LiLuSiCO6 (R3)

LiLuSiCO6 was built from LiLuC2O6 (R-3; itself a constructed crystal) by replacing 50% of the C by Si in an ordered pattern.

The geometry is from r2SCAN (our DFT code, 500 eV cutoff) under symmetry constraints. Single-point runs followed with the hybrid HSE06 (VASP). Values from PBEsol (our DFT code) follow a separate relaxation.

Computing times, on virtual CPUs of a shared AMD EPYC server
Method | k-points | One run
r2SCAN (our DFT code) | 6×6×6 | 47 s on 1 CPU
PBEsol (our DFT code) | 6×6×6 | 28 s on 1 CPU
r2SCAN+D3(BJ)-ATM (our DFT code) | 6×6×6 | 29 s on 1 CPU
B1WC (VASP) | 4×4×4 | not given
HSE06 (VASP) | 4×4×4 | not given
HSE06+BSE (VASP) | 5×5×5 | not given
One run is the wall time to compute the 10-atom cell from scratch, at fixed geometry with those k-points, plus any analysis of its bands, orbitals and charges, which differs between methods. The time of a method with +BSE in its name includes its semilocal bands and screening, but not the run whose gap it borrows.

A machine-learned potential finds that this structure, once disturbed, distorts and gains at least 123 meV per atom. The formation energy's elemental references include diamond-cubic C.

data_LiLuSiCO6
_symmetry_space_group_name_H-M 'R3'
_symmetry_Int_Tables_number 146
_cell_length_a 5.032
_cell_length_b 5.032
_cell_length_c 15.714
_cell_angle_alpha 90
_cell_angle_beta 90
_cell_angle_gamma 120
loop_
_atom_site_label
_atom_site_fract_x
_atom_site_fract_y
_atom_site_fract_z
Li1 0 0 0.9842
Si1 0 0 0.2574
C1 0 0 0.7509
O1 0.3122 0.0035 0.2513
O2 0.6453 0.067 0.0845
Lu1 0 0 0.5003

Li has 3 O at 2.02 Å; Lu has 6 O at 2.20 to 2.25 Å; Si has 3 O at 1.57 Å.

At 0 K, r2SCAN finds no imaginary vibration at the zone centre, though PBEsol finds it unstable against strain.

Property | r2SCAN | HSE06 | PBEsol
Band gap (eV) | 4.61 | 5.82 | 3.82
Formation energy (eV/atom) | −2.533 | n/a | −2.393
Volume per atom (Å³) | 11.49 | n/a | 11.39
Mean static permittivity | 9.7 | n/a | 11.0
Harmonic-mean electron mass (m_e) | 0.922 | n/a | 0.925
Mean electronic permittivity | 2.96 | n/a | 3.21

In r2SCAN the gap is indirect; the valence edge is mainly O p. OFR2 in the program VASP has no result, as its relaxation didn't settle in 14 steps.